Relaxed crystal structures

Cu3NbS4 (P-43m), relaxed in r2SCAN+rVV10:
{"group": "P-43m", "cell": {"a": 5.44}, "sites": [["Cu", "3c", 0, 0.5, 0.5], ["Nb", "1b", 0.5, 0.5, 0.5], ["S", "4e", 0.2545, 0.2545, 0.2545]]}

Cu3AlS4 (I-42m), relaxed in r2SCAN+rVV10:
{"group": "I-42m", "cell": {"a": 5.186, "c": 10.526}, "sites": [["Al", "2a", 0, 0, 0], ["Cu", "2b", 0, 0, 0.5], ["Cu", "4d", 0, 0.5, 0.25], ["S", "8i", 0.2506, 0.2506, 0.125]]}

CuBe3S4 (I-42m), relaxed in r2SCAN+rVV10:
{"group": "I-42m", "cell": {"a": 4.89, "c": 10.073}, "sites": [["Cu", "2a", 0, 0, 0], ["Be", "2b", 0, 0, 0.5], ["Be", "4d", 0, 0.5, 0.25], ["S", "8i", 0.263, 0.263, 0.1309]]}

CuBe3S4 (P-4m2), relaxed in r2SCAN+rVV10:
{"group": "P-4m2", "cell": {"a": 3.428, "c": 10.192}, "sites": [["Cu", "1a", 0, 0, 0], ["Be", "2f", 0.5, 0.5, 0.2608], ["Be", "1d", 0, 0, 0.5], ["S", "2g", 0, 0.5, 0.1423], ["S", "2g", 0, 0.5, 0.6192]]}

CuBe3S4 (P-4m2), relaxed in r2SCANh:
{"group": "P-4m2", "cell": {"a": 3.434, "c": 10.213}, "sites": [["Cu", "1a", 0, 0, 0], ["Be", "2f", 0.5, 0.5, 0.2613], ["Be", "1d", 0, 0, 0.5], ["S", "2g", 0, 0.5, 0.1433], ["S", "2g", 0, 0.5, 0.6189]]}

AgBe3S4 (P-4m2), relaxed in r2SCAN+rVV10:
{"group": "P-4m2", "cell": {"a": 3.429, "c": 10.866}, "sites": [["Ag", "1a", 0, 0, 0], ["Be", "2f", 0.5, 0.5, 0.2748], ["Be", "1d", 0, 0, 0.5], ["S", "2g", 0, 0.5, 0.1653], ["S", "2g", 0, 0.5, 0.6117]]}

CuBe3S4 (R3m), relaxed in r2SCAN+rVV10:
{"group": "R3m", "cell": {"a": 3.454, "c": 34.8}, "sites": [["Cu", "3a", 0, 0, 0], ["S", "3a", 0, 0, 0.0654], ["Be", "3a", 0, 0, 0.246], ["S", "3a", 0, 0, 0.3063], ["Be", "3a", 0, 0, 0.4988], ["S", "3a", 0, 0, 0.5598], ["Be", "3a", 0, 0, 0.7516], ["S", "3a", 0, 0, 0.8127]]}

CuBe3S4 (Pmm2), relaxed in r2SCAN+rVV10:
{"group": "Pmm2", "cell": {"a": 3.413, "b": 6.973, "c": 5.038}, "sites": [["Cu", "1a", 0, 0, 0], ["Be", "1b", 0, 0.5, -0.0116], ["Be", "2h", 0.5, 0.2608, 0.4944], ["S", "1c", 0.5, 0, 0.2788], ["S", "1d", 0.5, 0.5, 0.2321], ["S", "2g", 0, 0.2629, 0.7325]]}

AgBe3S4 (R3m), relaxed in r2SCAN+rVV10:
{"group": "R3m", "cell": {"a": 3.454, "c": 36.912}, "sites": [["Ag", "3a", 0, 0, 0], ["S", "3a", 0, 0, 0.0661], ["Be", "3a", 0, 0, 0.2366], ["S", "3a", 0, 0, 0.2935], ["Be", "3a", 0, 0, 0.4937], ["S", "3a", 0, 0, 0.5512], ["Be", "3a", 0, 0, 0.7511], ["S", "3a", 0, 0, 0.8087]]}

BeNi3S4 (P-4m2), relaxed in r2SCAN+rVV10:
{"group": "P-4m2", "cell": {"a": 3.353, "c": 10.819}, "sites": [["Be", "1a", 0, 0, 0], ["Ni", "2f", 0.5, 0.5, 0.2457], ["Ni", "1d", 0, 0, 0.5], ["S", "2g", 0, 0.5, 0.1121], ["S", "2g", 0, 0.5, 0.3756]]}

BeNi3S4 (P-4m2), relaxed in r2SCAN:
{"group": "P-4m2", "cell": {"a": 3.369, "c": 10.824}, "sites": [["Be", "1a", 0, 0, 0], ["Ni", "2f", 0.5, 0.5, 0.2458], ["Ni", "1d", 0, 0, 0.5], ["S", "2g", 0, 0.5, 0.1121], ["S", "2g", 0, 0.5, 0.3757]]}

Cu3MgS4 (P-4m2), relaxed in r2SCAN+rVV10:
{"group": "P-4m2", "cell": {"a": 3.798, "c": 10.153}, "sites": [["Mg", "1a", 0, 0, 0], ["Cu", "2f", 0.5, 0.5, 0.2637], ["Cu", "1d", 0, 0, 0.5], ["S", "2g", 0, 0.5, 0.1469], ["S", "2g", 0, 0.5, 0.6159]]}

Cu3AlS4 (P3m1), relaxed in r2SCAN+rVV10:
{"group": "P3m1", "cell": {"a": 3.788, "c": 11.192}, "sites": [["S", "1a", 0, 0, 0], ["Cu", "1b", "1/3", "2/3", 0.0449], ["S", "1b", "1/3", "2/3", 0.27], ["Cu", "1a", 0, 0, 0.2356], ["Al", "1b", "1/3", "2/3", 0.4662], ["S", "1c", "2/3", "1/3", 0.5442], ["Cu", "1c", "2/3", "1/3", 0.7543], ["S", "1a", 0, 0, 0.804]]}

Cu3AlS4 (Pmn21), relaxed in r2SCAN+rVV10:
{"group": "Pmn2_1", "cell": {"a": 7.292, "b": 6.308, "c": 6.157}, "sites": [["Al", "2a", 0, 0.8353, 0], ["Cu", "2a", 0, 0.1618, 0.5069], ["Cu", "4b", 0.2508, 0.3342, 0.0062], ["S", "2a", 0, 0.8316, 0.3692], ["S", "2a", 0, 0.1724, 0.8716], ["S", "4b", 0.2484, 0.3321, 0.3719]]}

Cu3AlS4 (P-43m), relaxed in r2SCAN+rVV10:
{"group": "P-43m", "cell": {"a": 5.212}, "sites": [["Al", "1a", 0, 0, 0], ["Cu", "3c", 0, 0.5, 0.5], ["S", "4e", 0.25, 0.25, 0.25]]}
